Relaxed structures: Pm-3m VRh3(100) on F-43m SiGe(110)

3 cells of VRh3(100) on 2 of SiGe(110), with [010] along [1-10]; the film is strained by +3.8% and −2.2% in the plane and −0.3% along its normal. The learned potential PET-MAD placed the film on the substrate, for up to three pairs of terminations. DFT then relaxed up to 6 Å on each side of the interface, with the rest of the substrate held and the rest of the film rigid, and the same atoms of each slab alone.

The interface (24 Ge, 4 H, 36 Rh, 24 Si and 12 V atoms), relaxed in r2SCAN+rVV10:
100
Lattice="3.9106 0 0 0 11.061 0 0 0 51.2" pbc="T T F"
H 1.962 3.64 6.821
H 1.962 9.171 6.821
H 0.014 0.519 6.851
H 0.014 6.05 6.851
Si 0.007 1.399 8.059
Ge 1.963 2.748 8.074
Si 0.007 6.929 8.059
Ge 1.963 8.278 8.074
Ge 0.007 0.002 9.994
Si 1.961 4.153 9.993
Ge 0.007 5.533 9.994
Si 1.961 9.684 9.993
Si 0.003 1.384 11.946
Ge 1.959 2.766 11.948
Si 0.003 6.914 11.946
Ge 1.959 8.297 11.948
Ge 0 0 13.902
Si 1.955 4.148 13.902
Ge 0 5.53 13.902
Si 1.955 9.678 13.902
Si 0 1.383 15.857
Ge 1.955 2.765 15.857
Si 0 6.913 15.857
Ge 1.955 8.296 15.857
Ge 0 0 17.813
Si 1.955 4.148 17.813
Ge 0 5.53 17.813
Si 1.955 9.678 17.813
Si 0 1.383 19.768
Ge 1.955 2.765 19.768
Si 0 6.913 19.768
Ge 1.955 8.296 19.768
Ge 0 0 21.723
Si 1.955 4.148 21.723
Ge 0 5.53 21.723
Si 1.955 9.678 21.723
Si 0 1.383 23.679
Ge 1.955 2.765 23.679
Si 0 6.913 23.679
Ge 1.955 8.296 23.679
Si 1.979 4.136 25.644
Ge 0.027 5.503 25.607
Si 1.927 9.69 25.626
Ge 3.878 11.059 25.627
Si 3.896 6.891 27.532
Si 0.008 1.353 27.588
Ge 1.895 2.811 27.641
Ge 2.01 8.33 27.584
Ge 3.097 5.889 29.614
Ge 0.782 0.315 29.657
Si 1.136 3.688 29.817
Si 2.759 9.175 29.768
Rh 0.866 9.325 31.114
Rh 1.055 5.697 31.153
Rh 2.847 0.131 31.287
Rh 2.994 3.829 31.276
Rh 0.967 1.981 31.383
Rh 2.913 7.513 31.408
V 2.923 1.988 33.05
Rh 0.905 0.063 33.133
Rh 1.027 3.89 33.14
Rh 0.958 7.523 33.127
V 2.957 5.636 33.153
V 2.888 9.383 33.154
Rh 2.905 0.131 35.018
Rh 0.966 1.98 34.99
Rh 2.937 3.832 35.016
Rh 0.974 5.68 35.023
Rh 2.92 7.512 35.028
Rh 0.961 9.347 35.027
Rh 0.963 0.139 36.867
V 2.919 1.982 36.867
Rh 0.963 3.826 36.867
V 2.919 5.669 36.867
Rh 0.963 7.513 36.867
V 2.919 9.356 36.867
Rh 2.919 0.139 38.745
Rh 0.963 1.982 38.745
Rh 2.919 3.826 38.745
Rh 0.963 5.669 38.745
Rh 2.919 7.513 38.745
Rh 0.963 9.356 38.745
V 2.921 1.98 40.543
V 2.921 5.667 40.543
V 2.921 9.354 40.543
Rh 0.97 0.138 40.62
Rh 0.97 3.825 40.62
Rh 0.97 7.512 40.62
Rh 2.904 0.136 42.482
Rh 0.961 1.981 42.525
Rh 2.904 3.823 42.482
Rh 0.961 5.668 42.525
Rh 2.904 7.51 42.482
Rh 0.961 9.355 42.525
V 3.015 1.973 44.191
V 3.015 5.66 44.191
V 3.015 9.347 44.191
Rh 0.796 0.144 44.416
Rh 0.796 3.831 44.416
Rh 0.796 7.518 44.416

The strained slab of Pm-3m VRh3(100) alone (36 Rh and 12 V atoms), relaxed in r2SCAN+rVV10:
48
Lattice="3.9106 0 0 0 11.061 0 0 0 26.88" pbc="T T F"
Rh 2.916 0.128 6.934
Rh 0.963 1.972 6.903
Rh 2.916 3.815 6.934
Rh 0.963 5.659 6.903
Rh 2.916 7.502 6.934
Rh 0.963 9.346 6.903
V 2.919 1.971 8.569
V 2.919 5.658 8.569
V 2.919 9.345 8.569
Rh 0.961 0.129 8.706
Rh 0.961 3.816 8.706
Rh 0.961 7.503 8.706
Rh 2.917 0.128 10.578
Rh 0.962 1.972 10.568
Rh 2.917 3.815 10.578
Rh 0.962 5.659 10.568
Rh 2.917 7.502 10.578
Rh 0.962 9.346 10.568
Rh 0.961 0.128 12.414
V 2.916 1.972 12.414
Rh 0.961 3.815 12.414
V 2.916 5.659 12.414
Rh 0.961 7.502 12.414
V 2.916 9.346 12.414
Rh 2.916 0.128 14.293
Rh 0.961 1.972 14.293
Rh 2.916 3.815 14.293
Rh 0.961 5.659 14.293
Rh 2.916 7.502 14.293
Rh 0.961 9.346 14.293
V 2.918 1.97 16.09
V 2.918 5.657 16.09
V 2.918 9.344 16.09
Rh 0.967 0.128 16.167
Rh 0.967 3.815 16.167
Rh 0.967 7.502 16.167
Rh 2.901 0.126 18.029
Rh 2.901 3.813 18.029
Rh 2.901 7.5 18.029
Rh 0.958 1.971 18.072
Rh 0.958 5.658 18.072
Rh 0.958 9.345 18.072
V 3.013 1.963 19.738
V 3.013 5.65 19.738
V 3.013 9.337 19.738
Rh 0.793 0.134 19.963
Rh 0.793 3.821 19.963
Rh 0.793 7.508 19.963

The interface (24 Ge, 4 H, 36 Rh, 24 Si and 12 V atoms), relaxed in r2SCAN+rVV10:
100
Lattice="3.9106 0 0 0 11.061 0 0 0 51.2" pbc="T T F"
H 0.014 0.519 6.896
H 1.962 3.64 6.866
H 0.014 6.05 6.896
H 1.962 9.171 6.866
Si 0.007 1.399 8.103
Ge 1.963 2.748 8.118
Si 0.007 6.929 8.103
Ge 1.963 8.278 8.118
Ge 0.007 0.002 10.038
Si 1.961 4.153 10.037
Ge 0.007 5.533 10.038
Si 1.961 9.684 10.037
Si 0.003 1.384 11.991
Ge 1.959 2.766 11.993
Si 0.003 6.914 11.991
Ge 1.959 8.297 11.993
Ge 0 0 13.947
Si 1.955 4.148 13.947
Ge 0 5.53 13.947
Si 1.955 9.678 13.947
Si 0 1.383 15.902
Ge 1.955 2.765 15.902
Si 0 6.913 15.902
Ge 1.955 8.296 15.902
Ge 0 0 17.857
Si 1.955 4.148 17.857
Ge 0 5.53 17.857
Si 1.955 9.678 17.857
Si 0 1.383 19.813
Ge 1.955 2.765 19.813
Si 0 6.913 19.813
Ge 1.955 8.296 19.813
Ge 0 0 21.768
Si 1.955 4.148 21.768
Ge 0 5.53 21.768
Si 1.955 9.678 21.768
Si 0 1.383 23.723
Ge 1.955 2.765 23.723
Si 0 6.913 23.723
Ge 1.955 8.296 23.723
Si 1.996 4.154 25.675
Ge 0.043 5.527 25.673
Si 1.913 9.669 25.684
Ge 3.866 11.043 25.666
Si 0.015 1.353 27.612
Ge 1.905 2.798 27.64
Si 3.89 6.885 27.637
Ge 2.005 8.326 27.668
Ge 3.209 5.696 29.642
Ge 0.756 0.319 29.673
Si 1.2 3.75 29.774
Si 2.668 9.377 29.77
Rh 1.166 5.716 31.236
Rh 0.784 9.363 31.2
Rh 0.983 2.052 31.361
V 2.85 0.242 31.54
V 3.025 3.822 31.547
V 2.934 7.529 31.566
Rh 0.938 0.155 33.21
Rh 2.934 2.027 33.226
Rh 1.017 3.893 33.236
Rh 2.98 5.693 33.241
Rh 0.975 7.558 33.154
Rh 2.886 9.416 33.219
Rh 0.98 2.017 35.108
Rh 0.999 5.737 35.11
Rh 0.96 9.383 35.101
V 2.929 0.173 35.199
V 2.951 3.876 35.199
V 2.938 7.559 35.203
Rh 0.98 0.182 36.984
Rh 2.936 2.026 36.984
Rh 0.98 3.869 36.984
Rh 2.936 5.713 36.984
Rh 0.98 7.556 36.984
Rh 2.936 9.4 36.984
V 2.936 0.182 38.863
Rh 0.98 2.026 38.863
V 2.936 3.869 38.863
Rh 0.98 5.713 38.863
V 2.936 7.556 38.863
Rh 0.98 9.4 38.863
Rh 0.978 0.182 40.704
Rh 2.935 2.025 40.686
Rh 0.978 3.869 40.704
Rh 2.935 5.712 40.686
Rh 0.978 7.556 40.704
Rh 2.935 9.399 40.686
Rh 0.977 2.025 42.573
Rh 0.977 5.712 42.573
Rh 0.977 9.399 42.573
V 2.943 0.183 42.661
V 2.943 3.87 42.661
V 2.943 7.558 42.661
Rh 2.937 2.027 44.31
Rh 2.937 5.714 44.31
Rh 2.937 9.401 44.31
Rh 0.984 0.181 44.362
Rh 0.984 3.868 44.362
Rh 0.984 7.555 44.362

The strained slab of Pm-3m VRh3(100) alone (36 Rh and 12 V atoms), relaxed in r2SCAN+rVV10:
48
Lattice="3.9106 0 0 0 11.061 0 0 0 26.88" pbc="T T F"
Rh 0.799 2.009 6.908
Rh 0.799 5.695 6.909
Rh 0.799 9.378 6.908
V 3.05 0.167 7.172
V 3.05 3.854 7.171
V 3.05 7.541 7.171
Rh 0.987 0.165 8.79
Rh 2.911 2.009 8.829
Rh 0.986 3.853 8.792
Rh 2.91 5.696 8.83
Rh 0.986 7.539 8.794
Rh 2.911 9.383 8.829
Rh 0.988 2.008 10.712
Rh 0.988 5.696 10.713
Rh 0.988 9.383 10.712
V 2.954 0.166 10.784
V 2.954 3.853 10.784
V 2.954 7.54 10.784
Rh 0.982 0.165 12.584
Rh 2.937 2.009 12.584
Rh 0.982 3.852 12.584
Rh 2.937 5.696 12.584
Rh 0.982 7.539 12.584
Rh 2.937 9.383 12.584
V 2.937 0.165 14.463
Rh 0.982 2.009 14.463
V 2.937 3.852 14.463
Rh 0.982 5.696 14.463
V 2.937 7.539 14.463
Rh 0.982 9.383 14.463
Rh 0.98 0.165 16.303
Rh 2.937 2.008 16.285
Rh 0.98 3.852 16.303
Rh 2.937 5.695 16.285
Rh 0.98 7.539 16.303
Rh 2.937 9.382 16.285
Rh 0.978 2.008 18.172
Rh 0.978 5.695 18.172
Rh 0.978 9.382 18.172
V 2.945 0.167 18.261
V 2.945 3.854 18.261
V 2.945 7.541 18.261
Rh 2.939 2.01 19.909
Rh 2.939 5.697 19.909
Rh 2.939 9.384 19.909
Rh 0.985 0.164 19.962
Rh 0.985 3.851 19.962
Rh 0.985 7.538 19.962
